Relaxed crystal structures

ZnTe (Fm-3m), relaxed in r2SCAN+rVV10:
{"group": "Fm-3m", "cell": {"a": 5.697}, "sites": [["Zn", "4a", 0, 0, 0], ["Te", "4b", 0.5, 0.5, 0.5]]}

ZnZrTe (P4/nmm), relaxed in r2SCAN+rVV10:
{"group": "P4/nmm", "origin": 2, "cell": {"a": 3.895, "c": 8.569}, "sites": [["Zn", "2a", 0.75, 0.25, 0], ["Zr", "2c", 0.25, 0.25, 0.2583], ["Te", "2c", 0.25, 0.25, 0.6309]]}

Zn3Te (Pm-3m), relaxed in r2SCAN+rVV10:
{"group": "Pm-3m", "cell": {"a": 4.237}, "sites": [["Te", "1a", 0, 0, 0], ["Zn", "3c", 0, 0.5, 0.5]]}

Mg2ZnTe (Fm-3m), relaxed in r2SCAN+rVV10:
{"group": "Fm-3m", "cell": {"a": 7.117}, "sites": [["Te", "4a", 0, 0, 0], ["Zn", "4b", 0.5, 0.5, 0.5], ["Mg", "8c", 0.25, 0.25, 0.25]]}

Zn2Te (Fm-3m), relaxed in r2SCAN+rVV10:
{"group": "Fm-3m", "cell": {"a": 6.669}, "sites": [["Te", "4a", 0, 0, 0], ["Zn", "8c", 0.25, 0.25, 0.25]]}

Ca2ZnTe (Fm-3m), relaxed in r2SCAN+rVV10:
{"group": "Fm-3m", "cell": {"a": 7.539}, "sites": [["Te", "4a", 0, 0, 0], ["Zn", "4b", 0.5, 0.5, 0.5], ["Ca", "8c", 0.25, 0.25, 0.25]]}

ZnAl2Te (P4/mmm), relaxed in r2SCAN+rVV10:
{"group": "P4/mmm", "cell": {"a": 3.918, "c": 5.504}, "sites": [["Te", "1a", 0, 0, 0], ["Zn", "1c", 0.5, 0.5, 0], ["Al", "2e", 0, 0.5, 0.5]]}

Zn3Te (P4/mmm), relaxed in r2SCAN+rVV10:
{"group": "P4/mmm", "cell": {"a": 3.84, "c": 5.594}, "sites": [["Te", "1a", 0, 0, 0], ["Zn", "1c", 0.5, 0.5, 0], ["Zn", "2e", 0, 0.5, 0.5]]}

ZnNiTe (F-43m), relaxed in r2SCAN+rVV10:
{"group": "F-43m", "cell": {"a": 5.928}, "sites": [["Te", "4a", 0, 0, 0], ["Zn", "4b", 0.5, 0.5, 0.5], ["Ni", "4c", 0.25, 0.25, 0.25]]}

SrMgZnTe (F-43m), relaxed in r2SCAN+rVV10:
{"group": "F-43m", "cell": {"a": 7.643}, "sites": [["Te", "4a", 0, 0, 0], ["Zn", "4b", 0.5, 0.5, 0.5], ["Mg", "4c", 0.25, 0.25, 0.25], ["Sr", "4d", 0.75, 0.75, 0.75]]}

ZnTe (Pm-3m), relaxed in r2SCAN+rVV10:
{"group": "Pm-3m", "cell": {"a": 3.55}, "sites": [["Zn", "1a", 0, 0, 0], ["Te", "1b", 0.5, 0.5, 0.5]]}
